Relaxed point defects in PClCa2 (I41/amd)

Each is one defect in a periodic cell, named by the atoms that it adds and removes. Nearby atoms may have rearranged, and its site needn't be the most stable one. Unless it was free, the lattice is the bulk crystal's, which may come from another functional.

One interstitial H atom (Ca24Cl12HP12, charge +1), loosely relaxed in r2SCAN+rVV10:
49
Lattice="2.8619 -8.5856 -6.014 2.8619 8.5856 -6.014 8.5856 -2.8619 6.014" pbc="T T T"
Ca 5.751 -0.124 -9.252
P 5.729 -2.916 -9.007
Cl 8.575 -0.022 -8.988
H 4.998 1.985 -8.144
Ca 5.733 -2.904 -6.185
Ca 11.439 -2.908 -6.204
Ca 5.754 2.883 -6.065
P 8.585 -2.904 -5.974
Cl 5.725 -0.01 -6.035
P 2.892 2.824 -6.043
P 8.586 2.829 -5.988
P 2.861 8.544 -5.999
Ca 2.839 -5.794 -5.906
Cl 5.703 -5.758 -5.87
P 2.879 -2.938 -5.926
Cl 11.444 -0.04 -5.943
Ca 8.595 -5.757 -5.752
Ca 2.872 -0.039 -5.802
Ca 8.573 -0.041 -5.791
Ca 2.859 5.682 -5.81
Ca 8.588 -8.622 -3.2
Ca 8.586 -2.897 -3.175
Ca 2.863 2.836 -3.234
Ca 8.574 2.84 -3.179
Ca 2.839 -2.788 -3.137
P 8.622 -5.76 -2.954
P 2.858 -5.716 -3.023
Cl 5.693 -2.925 -2.964
Cl 11.483 -2.877 -2.963
P 2.854 0.007 -2.995
P 8.556 -0.032 -2.995
Cl 5.718 2.835 -3.045
Cl 11.443 2.835 -2.983
P 8.578 5.698 -2.99
Ca 5.815 -5.77 -2.752
Ca 5.714 -0.031 -2.777
Ca 11.35 0.001 -2.825
Ca 11.462 -5.758 -2.739
Ca 5.73 5.691 -2.75
Ca 8.595 -5.756 -0.156
Ca 2.868 -0.012 -0.191
Ca 8.581 -0.03 -0.2
Cl 2.866 -2.881 -0.058
Cl 8.6 -2.892 0.019
P 5.724 -0.023 0.022
Cl 8.592 2.822 0.003
Ca 5.737 -2.882 0.224
Cl 8.591 -0.029 3.069
Ca 8.574 -2.886 3.22

One interstitial H atom (Ca24Cl12HP12, atomic moments summing to 0.3 μB), loosely relaxed in r2SCAN+rVV10:
49
Lattice="2.8619 -8.5856 -6.014 2.8619 8.5856 -6.014 8.5856 -2.8619 6.014" pbc="T T T"
P 5.717 -0.028 -11.994
Ca 5.734 -0.092 -9.206
P 5.733 -2.911 -8.998
Cl 8.579 -0.033 -8.987
H 4.937 1.962 -8.228
Ca 5.719 -2.911 -6.177
Ca 11.437 -2.907 -6.199
Ca 5.74 2.853 -6.12
P 8.576 -2.899 -5.979
Cl 5.737 -0.03 -6.039
P 2.87 2.841 -6.021
P 8.585 2.837 -5.99
Ca 2.86 -5.769 -5.857
Cl 5.721 -5.765 -5.885
P 2.861 -2.909 -5.947
Cl 11.455 -0.04 -5.938
Ca 8.6 -5.755 -5.754
Ca 2.879 -0.029 -5.812
Ca 8.584 -0.033 -5.794
Ca 2.865 5.688 -5.798
Ca 8.582 -8.617 -3.193
Ca 8.585 -2.892 -3.177
Ca 2.844 -2.832 -3.151
Ca 2.859 2.833 -3.224
Ca 8.581 2.836 -3.186
Cl 5.721 2.834 -3.055
P 8.612 -5.758 -2.958
P 2.893 -5.71 -3.003
Cl 5.717 -2.907 -2.965
Cl 11.456 -2.896 -2.975
P 2.862 -0.004 -2.996
P 8.564 -0.027 -2.999
Cl 11.443 2.838 -2.978
P 8.586 5.699 -2.988
Ca 5.781 -5.764 -2.769
Ca 5.72 -0.035 -2.773
Ca 11.383 -0.014 -2.801
Ca 5.731 5.69 -2.758
Ca 11.458 -5.754 -2.745
Ca 8.588 -5.757 -0.161
Ca 2.867 -0.02 -0.19
Ca 8.586 -0.03 -0.205
Cl 2.869 -2.885 -0.041
Cl 8.599 -2.888 0.019
P 5.725 -0.019 0.025
Cl 8.592 2.825 0.007
Ca 5.738 -2.886 0.223
Cl 8.587 -0.03 3.08
Ca 8.583 -2.891 3.236
